Relaxed point defects in RuC4O4 (Ibam)

Each is one defect in a periodic cell, named by the atoms that it adds and removes. Nearby atoms may have rearranged, and its site needn't be the most stable one. Unless it was free, the lattice is the bulk crystal's, which may come from another functional.

B in place of one C atom (BC39O40Ru10, charge -1), loosely relaxed in r2SCAN+rVV10:
90
Lattice="-3.384 6.9877 -8.5893 -3.384 -6.9877 -8.5893 -10.152 6.9877 2.8631" pbc="T T T"
C -5.927 -1.773 -14.372
O -8.039 2.79 -14.373
Ru -6.74 -0.011 -14.301
C -7.554 1.745 -14.344
O -11.484 4.173 -14.341
C -7.598 -1.774 -11.506
C -5.034 -0.857 -11.456
C -5.956 1.736 -11.476
O -5.473 2.781 -11.502
O -8.847 4.181 -11.505
C -9.337 5.223 -11.482
Ru -10.16 6.977 -11.454
C -15.146 7.806 -11.498
O -14.11 8.309 -11.528
Ru -6.777 -0.02 -11.441
C -8.517 0.821 -11.439
O -9.551 1.329 -11.429
O -12.211 2.789 -11.358
O -12.928 5.604 -11.399
C -11.905 6.126 -11.435
O -4.674 -4.206 -11.349
O -9.558 -1.364 -8.718
Ru -3.518 -6.874 -8.582
O -5.465 -2.808 -8.598
C -5.961 -1.769 -8.587
C -8.531 -0.853 -8.641
Ru -6.783 -0.013 -8.585
C -5.035 0.808 -8.58
O -3.988 1.29 -8.579
C -7.602 1.742 -8.579
O -8.087 2.786 -8.585
O -11.46 4.172 -8.593
O -4.456 4.168 -8.613
C -10.978 5.217 -8.589
C -4.12 5.276 -8.603
O -14.149 5.628 -8.603
O -7.404 5.598 -8.615
C -8.424 6.131 -8.604
Ru -10.167 6.978 -8.603
C -11.914 7.805 -8.589
O -12.954 8.301 -8.593
C -9.368 8.747 -8.578
C -11.772 0.818 -8.528
O -10.738 1.326 -8.488
O -6.143 5.661 -5.85
C -5.102 6.154 -5.795
C -7.641 -1.762 -5.741
O -4.007 -1.35 -5.725
O -10.61 -1.147 -5.748
C -5.05 -0.859 -5.726
B -11.75 -0.701 -5.737
Ru -6.783 -0.013 -5.713
C -8.503 0.897 -5.722
O -2.785 1.317 -5.676
O -9.465 1.522 -5.72
C -5.946 1.732 -5.725
C -12.749 1.796 -5.715
O -12.157 2.79 -5.705
O -5.461 2.776 -5.726
O -8.773 4.244 -5.732
C -9.295 5.27 -5.737
O -12.911 5.633 -5.722
C -11.881 6.15 -5.726
Ru -10.146 7.007 -5.727
C -8.406 7.851 -5.689
C -10.988 8.763 -5.716
O -11.487 9.798 -5.698
O -7.367 8.346 -5.639
O -4.702 4.171 -2.96
C -5.033 0.827 -2.859
O -3.999 1.333 -2.858
C -7.597 1.747 -2.857
O -7.37 5.642 -2.899
C -8.405 6.148 -2.883
Ru -10.147 6.985 -2.879
O -12.226 11.152 -2.948
O -2.765 -1.338 -2.801
C -1.725 -0.843 -2.827
O -8.076 2.794 -2.85
O -11.457 4.186 -2.807
C -10.969 5.229 -2.837
C -11.895 7.813 -2.839
C -9.322 8.738 -2.813
C -1.896 0.894 0.016
O -2.956 1.364 0.033
O -5.531 2.817 0.016
C -9.315 5.214 0.046
Ru -10.133 6.974 -0.022
O -8.845 4.164 0.068
C -10.952 8.727 0.06

B in place of one C atom (BC39O40Ru10, charge +1), relaxed in r2SCAN+rVV10:
90
Lattice="-3.384 6.9877 -8.5893 -3.384 -6.9877 -8.5893 -10.152 6.9877 2.8631" pbc="T T T"
C -15.257 5.965 -14.598
C -5.791 -1.302 -14.444
Ru -6.551 0.518 -14.345
O -11.474 4.197 -14.303
C -7.518 2.165 -13.973
O -8.141 3.11 -13.799
C -7.582 -1.709 -11.6
O -15.6 4.593 -11.602
O -4.637 -4.265 -11.528
Ru -6.765 0.057 -11.501
O -12.249 2.85 -11.475
O -12.999 5.846 -11.537
C -11.928 6.272 -11.5
C -5.034 -0.819 -11.411
C -8.523 0.868 -11.361
C -9.392 5.237 -11.371
O -9.563 1.345 -11.25
C -5.949 1.795 -11.2
O -8.946 4.184 -11.245
O -5.464 2.825 -11.048
C -14.971 8.231 -11.002
O -13.923 8.632 -10.77
O -9.605 -1.406 -8.801
C -8.571 -0.912 -8.717
O -11.47 4.155 -8.73
C -10.974 5.192 -8.683
Ru -3.497 6.741 -8.709
C -9.306 8.7 -8.676
Ru -6.816 -0.093 -8.635
C -4.258 5.048 -8.642
O -7.382 5.542 -8.579
C -8.403 6.077 -8.604
Ru -10.132 6.944 -8.622
C -6.028 -1.867 -8.541
C -11.863 0.715 -8.52
C -5.044 0.689 -8.499
C -7.63 1.669 -8.494
O -4.722 3.999 -8.521
O -14.173 5.629 -8.499
O -5.566 -2.916 -8.444
O -3.988 1.131 -8.396
O -10.846 1.238 -8.428
O -8.117 2.706 -8.407
C -11.866 7.776 -8.412
O -12.892 8.259 -8.211
O -10.817 -1.458 -6.115
O -5.847 5.916 -5.883
C -4.886 6.543 -5.868
O -4 -1.148 -5.803
C -5.066 -0.715 -5.775
Ru -6.847 0.039 -5.765
O -2.704 1.529 -5.754
O -12.715 1.889 -5.801
O -8.678 4.197 -5.75
C -9.203 5.221 -5.761
O -12.789 5.446 -5.803
C -11.796 6.027 -5.786
Ru -10.085 6.952 -5.758
C -8.368 7.841 -5.79
O -7.341 8.365 -5.809
C -7.622 -1.741 -5.735
C -6.083 1.829 -5.747
O -5.629 2.884 -5.72
C -10.957 8.686 -5.702
O -11.468 9.716 -5.655
C -8.619 0.812 -5.6
O -9.663 1.268 -5.431
B -12.89 1.453 -4.652
O -2.872 -1.431 -3.082
O -3.966 1.325 -3.054
O -7.355 5.724 -3.071
C -1.831 -0.947 -3.027
C -5 0.827 -2.981
O -4.669 4.233 -3.04
O -11.513 4.251 -3.039
C -11.001 5.283 -2.984
C -8.401 6.195 -2.983
Ru -6.766 0.033 -2.898
C -7.503 1.828 -2.868
O -7.928 2.896 -2.874
Ru -10.151 7.021 -2.896
C -11.869 7.928 -2.896
C -9.326 8.784 -2.878
O -2.838 1.193 -0.357
C -1.844 0.627 -0.268
O -8.916 4.06 -0.321
C -9.405 5.095 -0.219
O -5.438 2.755 -0.12
Ru -10.225 6.85 -0.04
C -10.985 8.643 -0.047

B in place of one C atom (BC39O40Ru10, atomic moments summing to 0.6 μB), loosely relaxed in r2SCAN+rVV10:
90
Lattice="-3.384 6.9877 -8.5893 -3.384 -6.9877 -8.5893 -10.152 6.9877 2.8631" pbc="T T T"
C -5.856 -1.813 -14.353
Ru -6.674 -0.041 -14.333
C -7.499 1.712 -14.317
O -7.992 2.75 -14.309
O -11.562 4.202 -14.329
C -7.601 -1.776 -11.478
Ru -6.775 -0.018 -11.461
C -5.948 1.739 -11.454
O -8.83 4.169 -11.498
C -9.324 5.209 -11.48
C -15.08 7.797 -11.473
O -14.061 8.327 -11.464
O -4.637 -4.257 -11.415
C -5.036 -0.872 -11.438
C -8.52 0.823 -11.429
O -9.554 1.326 -11.383
O -12.219 2.781 -11.409
O -5.462 2.782 -11.446
O -12.921 5.61 -11.406
C -11.894 6.124 -11.437
Ru -10.145 6.965 -11.445
O -9.549 -1.354 -8.681
C -5.938 -1.771 -8.567
C -8.516 -0.853 -8.63
Ru -6.766 -0.015 -8.6
C -5.021 0.82 -8.573
O -3.983 1.316 -8.555
C -7.584 1.745 -8.566
O -11.466 4.152 -8.604
O -4.469 4.212 -8.613
C -10.985 5.196 -8.591
C -4.192 5.332 -8.602
O -7.405 5.618 -8.636
C -8.433 6.135 -8.611
Ru -10.187 6.963 -8.584
C -11.938 7.775 -8.589
O -12.979 8.267 -8.598
C -9.423 8.748 -8.589
O -5.436 -2.806 -8.548
C -11.719 0.801 -8.55
O -10.7 1.331 -8.543
O -8.063 2.791 -8.545
O -14.161 5.597 -8.549
O -8.761 4.26 -5.782
C -9.285 5.283 -5.756
O -6.098 5.667 -5.801
C -5.048 6.136 -5.774
C -7.692 -1.745 -5.738
O -4.044 -1.36 -5.707
O -10.73 -1.104 -5.749
C -5.083 -0.86 -5.72
B -11.863 -0.644 -5.737
Ru -6.813 -0.001 -5.727
C -8.532 0.915 -5.714
O -2.797 1.301 -5.738
O -9.503 1.526 -5.7
C -5.962 1.737 -5.719
C -12.821 1.858 -5.716
O -12.187 2.822 -5.709
O -5.467 2.777 -5.712
O -12.903 5.655 -5.731
C -11.873 6.17 -5.724
Ru -10.135 7.024 -5.717
C -8.391 7.866 -5.693
O -7.349 8.355 -5.657
C -10.976 8.785 -5.732
O -11.472 9.82 -5.744
O -7.368 5.643 -2.957
O -2.725 -1.358 -2.86
C -1.68 -0.879 -2.855
C -5.013 0.804 -2.87
O -3.974 1.3 -2.877
C -7.57 1.742 -2.859
O -8.039 2.793 -2.854
O -11.468 4.172 -2.863
O -4.7 4.168 -2.891
C -10.978 5.212 -2.862
C -8.405 6.14 -2.906
C -11.908 7.799 -2.86
O -12.159 11.112 -2.891
Ru -10.155 6.971 -2.845
C -9.329 8.731 -2.832
Ru -0.242 0.185 0.002
C -2.022 0.979 0.021
O -3.077 1.448 0.039
O -5.616 2.829 -0.007
O -8.788 4.112 -0.005
C -9.253 5.161 0.02
Ru -10.079 6.932 0.018
C -10.909 8.681 0.031

Tl in place of one Ru atom (C40O40Ru9Tl, charge +1), relaxed in r2SCAN+rVV10:
90
Lattice="-3.384 6.9877 -8.5893 -3.384 -6.9877 -8.5893 -10.152 6.9877 2.8631" pbc="T T T"
O -10.925 4.03 -14.626
Ru -6.741 0.012 -14.49
C -5.913 -1.746 -14.398
C -7.55 1.78 -14.384
O -8.006 2.832 -14.31
C -14.483 5.388 -14.315
O -13.464 5.038 -13.964
Ru -6.792 -0.007 -11.583
O -8.867 4.179 -11.579
O -4.737 -4.212 -11.481
C -7.616 -1.769 -11.527
C -5.061 -0.874 -11.493
C -8.53 0.842 -11.459
C -5.958 1.745 -11.549
O -12.231 2.827 -11.478
O -5.465 2.783 -11.518
C -9.34 5.227 -11.54
C -15.149 7.853 -11.535
O -14.127 8.374 -11.466
C -11.897 6.178 -11.373
O -9.554 1.351 -11.336
O -12.939 5.704 -11.247
O -5.387 -2.65 -8.725
C -5.949 -1.646 -8.711
Ru -6.819 0.076 -8.687
C -7.673 1.83 -8.664
O -8.192 2.856 -8.654
C -8.567 -0.751 -8.593
C -5.056 0.857 -8.595
O -10.812 1.38 -8.553
O -5.381 3.79 -8.64
O -11.46 4.144 -8.623
C -4.367 4.297 -8.618
C -10.978 5.189 -8.612
O -7.344 5.923 -8.6
C -8.433 6.301 -8.597
Ru -10.245 6.986 -8.595
C -12.026 7.737 -8.58
O -13.064 8.236 -8.565
C -9.649 8.83 -8.643
O -9.609 -1.231 -8.501
C -11.83 0.847 -8.539
O -3.99 1.283 -8.51
O -14.201 5.575 -8.541
C -7.27 -1.847 -5.916
O -11.558 9.629 -5.865
Ru -6.675 -0.006 -5.795
C -12.519 2.674 -5.764
O -8.72 4.148 -5.839
C -9.241 5.172 -5.776
O -6.122 5.624 -5.786
C -5.099 6.146 -5.829
C -10.986 8.632 -5.792
O -3.861 -1.26 -5.701
C -4.895 -0.757 -5.745
C -8.487 0.675 -5.747
O -9.578 1.047 -5.723
O -2.732 1.409 -5.717
C -5.942 1.79 -5.736
O -5.464 2.836 -5.694
O -12.93 5.688 -5.688
C -11.864 6.125 -5.692
Ru -10.105 6.919 -5.705
O -11.519 3.193 -5.635
C -8.36 7.754 -5.587
O -7.322 8.236 -5.462
O -8.059 2.814 -2.975
O -2.799 -1.394 -2.866
Ru -6.762 0.007 -2.902
C -7.577 1.77 -2.948
O -4.696 4.169 -2.881
O -7.348 5.661 -2.881
O -12.192 11.192 -2.882
C -1.775 -0.874 -2.83
C -5.013 0.823 -2.803
O -11.45 4.205 -2.818
C -10.958 5.244 -2.822
C -8.384 6.159 -2.848
Ru -10.131 7 -2.809
C -11.865 7.863 -2.843
C -9.315 8.765 -2.85
O -3.97 1.306 -2.711
O -5.997 2.96 -0.099
O -8.899 4.157 -0.076
C -9.361 5.206 -0.004
C -11.016 8.726 0.022
C -2.401 1.598 0.055
Ru -10.184 6.969 0.087
O -3.444 1.894 0.388
Tl -10.147 6.981 2.81

Tl in place of one Ru atom (C40O40Ru9Tl, charge -1), loosely relaxed in r2SCAN+rVV10:
90
Lattice="-3.384 6.9877 -8.5893 -3.384 -6.9877 -8.5893 -10.152 6.9877 2.8631" pbc="T T T"
O -10.832 3.986 -14.445
C -14.513 5.123 -14.381
C -5.942 -1.728 -14.273
O -8.058 2.818 -14.289
C -7.573 1.769 -14.235
O -13.384 5.078 -14.236
Ru -6.761 0.017 -14.106
O -12.269 2.835 -11.498
O -5.589 2.803 -11.451
O -8.817 4.218 -11.512
C -9.308 5.259 -11.497
C -11.885 6.177 -11.453
O -14.145 8.338 -11.528
C -7.684 -1.756 -11.43
C -5.128 -0.843 -11.411
C -8.595 0.85 -11.393
O -9.614 1.386 -11.448
C -6.056 1.751 -11.389
O -12.925 5.684 -11.404
C -15.182 7.84 -11.386
O -4.689 -4.203 -11.337
Ru -6.866 -0.006 -11.297
O -5.557 -2.735 -8.667
C -11.81 0.856 -8.717
C -11.105 5.238 -8.65
C -8.554 6.2 -8.659
Ru -10.312 7.008 -8.676
C -12.065 7.821 -8.656
C -6.047 -1.695 -8.597
O -9.644 -1.295 -8.635
C -8.611 -0.786 -8.562
O -10.791 1.388 -8.582
O -4.082 1.358 -8.573
O -8.182 2.849 -8.607
O -5.168 3.963 -8.595
O -11.584 4.192 -8.616
C -4.336 4.733 -8.628
O -14.246 5.64 -8.63
O -7.511 5.713 -8.649
O -13.101 8.325 -8.63
C -9.554 8.786 -8.587
Ru -6.872 0.051 -8.493
C -5.126 0.87 -8.542
C -7.697 1.806 -8.543
O -6.102 5.655 -6.027
Ru -10.143 6.848 -5.873
C -7.195 -1.881 -5.776
Tl -12.878 0.226 -5.774
O -8.703 4.106 -5.799
C -9.26 5.113 -5.835
O -13.024 5.762 -5.776
C -11.924 6.111 -5.807
C -5.083 6.173 -5.836
C -11.035 8.548 -5.799
O -11.636 9.531 -5.752
O -3.81 -1.3 -5.732
C -4.841 -0.786 -5.719
Ru -6.617 -0.037 -5.697
C -8.43 0.654 -5.72
O -9.509 1.064 -5.739
O -2.766 1.4 -5.695
C -5.911 1.769 -5.695
O -5.464 2.83 -5.7
C -8.406 7.689 -5.748
O -7.381 8.2 -5.624
O -11.498 3.311 -5.517
C -12.551 2.884 -5.406
Ru -10.164 7.016 -3.069
O -7.387 5.672 -3.003
C -8.423 6.18 -3.026
C -9.359 8.773 -2.982
Ru -6.757 0.024 -2.891
C -7.59 1.775 -2.921
O -8.08 2.817 -2.933
O -4.779 4.186 -2.929
C -11.895 7.862 -2.935
O -12.223 11.201 -2.91
C -1.726 -0.802 -2.84
C -5.02 0.871 -2.818
O -3.99 1.383 -2.764
C -10.954 5.262 -2.831
O -2.765 -1.287 -2.674
O -11.401 4.215 -2.651
Ru -10.152 6.996 -0.261
C -9.36 5.234 -0.114
O -8.91 4.17 -0.045
C -10.965 8.736 -0.032
C -2.041 1.249 0.065
O -5.737 2.864 0.076
O -3.146 1.485 0.165

Tl in place of one Ru atom (C40O40Ru9Tl, charge -2, atomic moments summing to 0.5 μB), loosely relaxed in r2SCAN+rVV10:
90
Lattice="-3.384 6.9877 -8.5893 -3.384 -6.9877 -8.5893 -10.152 6.9877 2.8631" pbc="T T T"
C -14.135 5.003 -14.822
O -7.985 2.876 -14.542
C -7.532 1.825 -14.357
O -10.777 3.988 -14.434
C -5.944 -1.645 -14.344
Ru -6.749 0.089 -14.06
O -13.377 4.89 -13.971
O -12.259 2.886 -11.558
O -9.601 1.435 -11.522
O -8.809 4.257 -11.52
C -9.305 5.297 -11.483
O -4.685 -4.145 -11.402
C -7.679 -1.681 -11.399
C -5.128 -0.793 -11.413
C -8.576 0.914 -11.409
O -5.56 2.865 -11.384
C -11.893 6.214 -11.39
O -14.119 8.404 -11.403
Ru -6.854 0.061 -11.254
C -6.032 1.814 -11.325
O -12.938 5.736 -11.322
C -15.164 7.913 -11.31
O -9.58 -1.328 -8.788
O -5.577 -2.816 -8.705
C -11.806 0.848 -8.662
O -11.604 4.157 -8.67
C -11.119 5.202 -8.662
O -14.259 5.668 -8.661
C -6.024 -1.761 -8.595
C -8.559 -0.817 -8.617
O -8.134 2.793 -8.557
C -8.559 6.119 -8.585
Ru -10.307 6.963 -8.637
C -12.048 7.791 -8.567
Ru -6.822 0.001 -8.452
C -5.05 0.777 -8.47
O -3.985 1.217 -8.47
O -10.762 1.34 -8.543
C -7.639 1.753 -8.497
O -4.838 3.932 -8.472
C -4.631 5.062 -8.541
O -7.54 5.585 -8.537
O -13.078 8.306 -8.494
C -9.522 8.727 -8.546
C -7.156 -1.877 -5.752
Tl -12.787 -0.095 -5.773
C -12.514 2.601 -5.756
C -9.284 5.042 -5.771
O -13.053 5.552 -5.819
O -6.109 5.697 -5.777
C -11.964 5.945 -5.813
Ru -10.192 6.76 -5.843
C -8.48 7.64 -5.812
O -7.468 8.196 -5.773
O -3.776 -1.225 -5.726
C -4.822 -0.738 -5.691
Ru -6.611 -0.027 -5.651
C -8.445 0.611 -5.678
O -9.54 0.975 -5.697
O -8.699 4.05 -5.717
C -5.088 6.236 -5.675
C -11.095 8.461 -5.722
O -11.649 9.47 -5.654
O -2.755 1.495 -5.585
C -5.942 1.794 -5.648
O -5.515 2.863 -5.638
O -11.503 3.133 -5.584
Ru -10.181 7.077 -3.059
O -12.223 11.3 -3.094
C -8.442 6.244 -2.982
C -9.359 8.827 -3.015
C -7.584 1.808 -2.877
O -8.055 2.859 -2.896
O -4.783 4.265 -2.903
C -10.979 5.321 -2.863
O -7.409 5.733 -2.938
C -11.898 7.939 -2.866
C -1.753 -0.72 -2.812
Ru -6.761 0.054 -2.849
C -5.037 0.925 -2.809
O -4.024 1.475 -2.804
O -2.807 -1.179 -2.652
O -11.423 4.267 -2.721
O -9.036 4.158 -0.23
C -9.432 5.244 -0.209
Ru -10.167 7.037 -0.25
C -10.953 8.792 -0.05
C -1.939 1.061 -0.002
O -3.043 1.348 -0.02
O -5.694 2.802 0.125

Ga in place of one C atom (C39GaO40Ru10, charge -1), relaxed in r2SCAN+rVV10:
90
Lattice="-3.384 6.9877 -8.5893 -3.384 -6.9877 -8.5893 -10.152 6.9877 2.8631" pbc="T T T"
C -5.906 -1.544 -14.503
O -11.5 4.287 -14.397
Ru -6.678 0.229 -14.313
C -7.573 1.946 -14.315
O -8.18 2.927 -14.311
O -4.771 -4.129 -11.67
O -9.6 1.338 -11.56
O -12.35 2.674 -11.634
O -12.916 5.613 -11.6
C -7.615 -1.721 -11.469
C -5.074 -0.825 -11.54
Ru -6.802 0.039 -11.455
C -8.554 0.86 -11.51
C -11.88 6.114 -11.54
Ru -10.135 6.949 -11.461
C -5.973 1.79 -11.359
O -8.814 4.158 -11.394
C -9.308 5.198 -11.429
C -15.056 7.98 -11.356
O -5.477 2.827 -11.294
O -13.977 8.376 -11.272
O -11.602 4.021 -8.772
O -14.214 5.619 -8.753
O -5.473 -2.746 -8.694
O -10.743 1.271 -8.661
C -11.061 5.038 -8.696
Ru -3.49 -6.526 -8.6
C -5.995 -1.72 -8.65
O -9.6 -1.426 -8.606
C -8.587 -0.878 -8.595
Ru -6.865 0.005 -8.595
C -11.817 0.85 -8.646
C -7.712 1.752 -8.573
O -8.196 2.796 -8.567
C -4.148 5.68 -8.568
Ru -10.234 6.784 -8.602
C -5.137 0.875 -8.549
O -4.124 1.416 -8.51
O -4.526 4.586 -8.549
O -7.365 5.642 -8.476
C -8.446 6.038 -8.523
C -11.969 7.622 -8.479
C -9.499 8.576 -8.514
O -12.971 8.188 -8.401
C -7.584 -1.68 -5.78
O -10.877 -0.888 -5.848
C -11.874 -0.302 -5.798
O -2.76 1.304 -5.766
Ga -12.743 2.791 -5.76
O -12.813 4.853 -5.761
O -7.617 8.284 -5.763
O -3.957 -1.347 -5.71
C -4.983 -0.825 -5.731
Ru -6.706 0.05 -5.734
C -5.847 1.792 -5.716
O -5.335 2.822 -5.704
O -11.021 3.651 -5.732
C -11.512 4.879 -5.737
C -8.857 4.902 -5.679
O -6.037 5.825 -5.695
Ru -10.05 6.426 -5.731
C -5.023 6.365 -5.717
C -8.55 7.598 -5.747
C -11.135 8.029 -5.707
O -11.599 9.087 -5.692
C -8.426 0.926 -5.617
O -8.116 4.02 -5.631
O -9.447 1.444 -5.519
O -12.268 11.361 -3.172
C -9.407 8.6 -2.984
C -5.022 0.824 -2.879
O -4.005 1.365 -2.908
O -4.699 4.215 -2.868
O -7.367 5.603 -2.857
C -8.435 6.038 -2.86
Ru -10.198 6.833 -2.861
C -11.917 7.71 -2.905
O -2.811 -1.295 -2.797
C -1.791 -0.759 -2.823
C -11.046 5.098 -2.778
C -7.55 1.72 -2.698
O -11.584 4.08 -2.707
O -7.994 2.773 -2.564
O -2.985 1.546 -0.058
C -11.026 8.817 -0.134
C -1.889 1.179 -0.032
Ru -10.204 7.069 -0.008
O -5.727 2.672 0.115
C -9.425 5.293 0.101
O -8.991 4.228 0.156

Ga in place of one C atom (C39GaO40Ru10, charge +1), relaxed in r2SCAN+rVV10:
90
Lattice="-3.384 6.9877 -8.5893 -3.384 -6.9877 -8.5893 -10.152 6.9877 2.8631" pbc="T T T"
C -5.993 -1.709 -14.545
Ru -6.786 0.077 -14.501
O -11.418 4.173 -14.292
C -7.541 1.844 -14.181
O -7.977 2.885 -13.983
O -13.874 5.747 -13.983
Ru -6.746 -0.135 -11.596
C -15.149 7.841 -11.609
O -14.111 8.324 -11.556
C -7.606 -1.882 -11.519
C -5.039 -1.062 -11.52
C -8.461 0.755 -11.472
O -8.879 4.157 -11.458
C -9.381 5.191 -11.467
Ru -10.186 6.957 -11.468
O -9.471 1.296 -11.389
C -5.894 1.6 -11.446
C -11.95 6.137 -11.359
O -5.417 2.639 -11.333
O -12.251 2.801 -11.329
O -12.973 5.637 -11.217
O -10.726 1.379 -8.877
Ru -6.716 0.054 -8.688
C -11.606 0.654 -8.729
C -7.546 1.817 -8.674
O -8.011 2.867 -8.655
C -4.602 5.641 -8.693
O -7.412 5.84 -8.748
C -8.473 6.276 -8.652
O -13.113 8.162 -8.662
O -5.36 -2.719 -8.631
C -5.866 -1.687 -8.648
C -8.443 -0.806 -8.592
O -14.209 5.336 -8.568
Ru -10.253 7.014 -8.556
C -12.041 7.743 -8.623
C -9.508 8.808 -8.596
O -9.471 -1.317 -8.515
C -5.001 0.946 -8.54
O -11.423 4.152 -8.468
O -4.889 4.54 -8.537
C -10.989 5.215 -8.511
O -4.005 1.508 -8.406
O -6.506 8.732 -7.927
Ga -11.873 -0.83 -6.253
O -9.544 1.503 -5.955
O -8.868 4.33 -5.965
O -11.553 9.868 -5.953
C -8.565 0.908 -5.862
Ru -6.822 0.038 -5.781
C -9.368 5.356 -5.829
O -6.181 5.729 -5.759
C -5.153 6.239 -5.795
C -11.04 8.853 -5.793
C -7.638 -1.739 -5.731
O -4.033 -1.277 -5.739
C -5.077 -0.791 -5.746
C -5.987 1.786 -5.722
C -12.903 2.023 -5.69
O -5.486 2.822 -5.685
O -12.981 5.763 -5.724
C -11.947 6.266 -5.686
Ru -10.203 7.1 -5.649
O -2.724 1.323 -5.452
O -12.215 2.925 -5.517
C -8.453 7.924 -5.518
O -7.41 8.383 -5.363
O -8.039 2.778 -3.257
O -2.459 -1.614 -3.096
C -7.586 1.736 -3.08
O -7.323 5.663 -3.126
O -11.455 4.184 -3.024
C -8.358 6.145 -2.993
O -12.331 11.206 -3.041
C -1.364 -1.302 -2.941
O -4.712 4.07 -2.853
C -10.944 5.209 -2.931
C -5.025 0.722 -2.756
Ru -10.103 6.949 -2.74
C -9.321 8.735 -2.722
O -3.953 1.123 -2.624
O -1.161 2.206 -2.641
C -11.85 7.796 -2.629
O -8.439 3.833 -0.646
C -8.895 4.854 -0.377
Ru -0.501 0.476 -0.241
O -5.668 2.874 -0.033
Ru -9.747 6.482 0.134
C -2.104 1.294 0.372
C -10.861 8.226 0.691

Ga in place of one C atom (C39GaO40Ru10, atomic moments summing to 0.8 μB), relaxed in r2SCAN+rVV10:
90
Lattice="-3.384 6.9877 -8.5893 -3.384 -6.9877 -8.5893 -10.152 6.9877 2.8631" pbc="T T T"
C -5.979 -1.727 -14.544
Ru -6.767 0.054 -14.469
O -11.353 4.148 -14.337
C -7.539 1.819 -14.23
O -13.753 5.72 -14.248
O -7.995 2.865 -14.09
Ru -6.736 -0.119 -11.571
C -15.145 7.832 -11.605
O -14.106 8.323 -11.584
C -7.597 -1.861 -11.536
C -5.038 -1.054 -11.519
C -8.451 0.773 -11.487
C -5.885 1.622 -11.479
O -8.872 4.169 -11.502
C -9.381 5.201 -11.489
Ru -10.194 6.96 -11.46
O -9.465 1.312 -11.423
O -5.412 2.668 -11.41
C -11.953 6.133 -11.39
O -12.239 2.796 -11.307
O -12.978 5.627 -11.288
O -4.546 -4.749 -11.174
O -10.717 1.358 -8.88
O -9.464 -1.336 -8.722
C -8.442 -0.811 -8.685
Ru -6.715 0.063 -8.669
C -11.618 0.651 -8.743
C -7.554 1.817 -8.666
O -8.03 2.864 -8.658
O -7.419 5.803 -8.734
O -5.364 -2.713 -8.602
C -5.865 -1.678 -8.623
O -14.211 5.333 -8.59
C -4.535 5.639 -8.643
C -8.475 6.251 -8.642
Ru -10.257 6.991 -8.551
C -12.046 7.71 -8.604
O -13.123 8.118 -8.637
C -9.53 8.792 -8.574
C -5.002 0.955 -8.544
O -11.422 4.13 -8.455
O -4.837 4.531 -8.532
C -10.987 5.193 -8.5
O -4.002 1.515 -8.432
O -6.565 8.698 -8.038
Ga -11.872 -0.762 -6.242
C -8.563 0.915 -5.853
O -9.525 1.538 -5.934
O -8.847 4.318 -5.923
O -11.541 9.859 -5.897
C -7.617 -1.748 -5.759
Ru -6.82 0.04 -5.772
C -9.357 5.342 -5.805
O -6.171 5.723 -5.765
C -5.136 6.222 -5.792
C -11.029 8.839 -5.768
O -4.034 -1.276 -5.738
C -5.077 -0.786 -5.742
C -5.991 1.786 -5.723
O -5.49 2.823 -5.696
O -12.983 5.773 -5.7
C -11.941 6.261 -5.668
C -12.909 2.037 -5.639
Ru -10.193 7.084 -5.65
O -12.228 2.953 -5.485
C -8.442 7.905 -5.527
O -2.736 1.325 -5.406
O -7.398 8.366 -5.388
O -8.043 2.79 -3.196
O -2.517 -1.53 -3.064
O -12.31 11.186 -3.085
C -7.595 1.741 -3.045
O -11.457 4.183 -2.951
O -7.334 5.661 -3.049
C -1.416 -1.212 -2.948
O -4.707 4.089 -2.903
C -10.953 5.214 -2.891
C -8.372 6.146 -2.944
C -5.039 0.739 -2.736
Ru -10.117 6.959 -2.745
C -9.323 8.735 -2.715
O -3.974 1.155 -2.6
C -11.861 7.803 -2.611
O -8.499 3.796 -0.491
Ru -0.483 0.476 -0.18
C -8.939 4.834 -0.249
O -5.71 2.867 -0.007
Ru -9.78 6.519 0.12
C -2.146 1.27 0.298
C -10.845 8.237 0.702
